Relaxed crystal structures

HfZrO4 (P-1), relaxed in r2SCAN:
{"group": "P-1", "cell": {"a": 6.756, "b": 7.436, "c": 7.31, "alpha": 65.42, "beta": 63.69, "gamma": 61.78}, "sites": [["Hf", "2i", 0.5276, 0.2638, 0.1952], ["Hf", "2i", 0.4864, 0.8058, 0.2368], ["Zr", "2i", 0.0292, 0.7615, 0.6957], ["Zr", "2i", 0.9864, 0.3034, 0.7379], ["O", "2i", 0.9049, 0.1149, 0.644], ["O", "2i", 0.4105, 0.6132, 0.1429], ["O", "2i", 0.1664, 0.3564, 0.3848], ["O", "2i", 0.6641, 0.8567, 0.8871], ["O", "2i", 0.7087, 0.9473, 0.2197], ["O", "2i", 0.211, 0.4446, 0.7216], ["O", "2i", 0.3786, 0.7794, 0.5534], ["O", "2i", 0.8741, 0.2794, 0.0548]]}
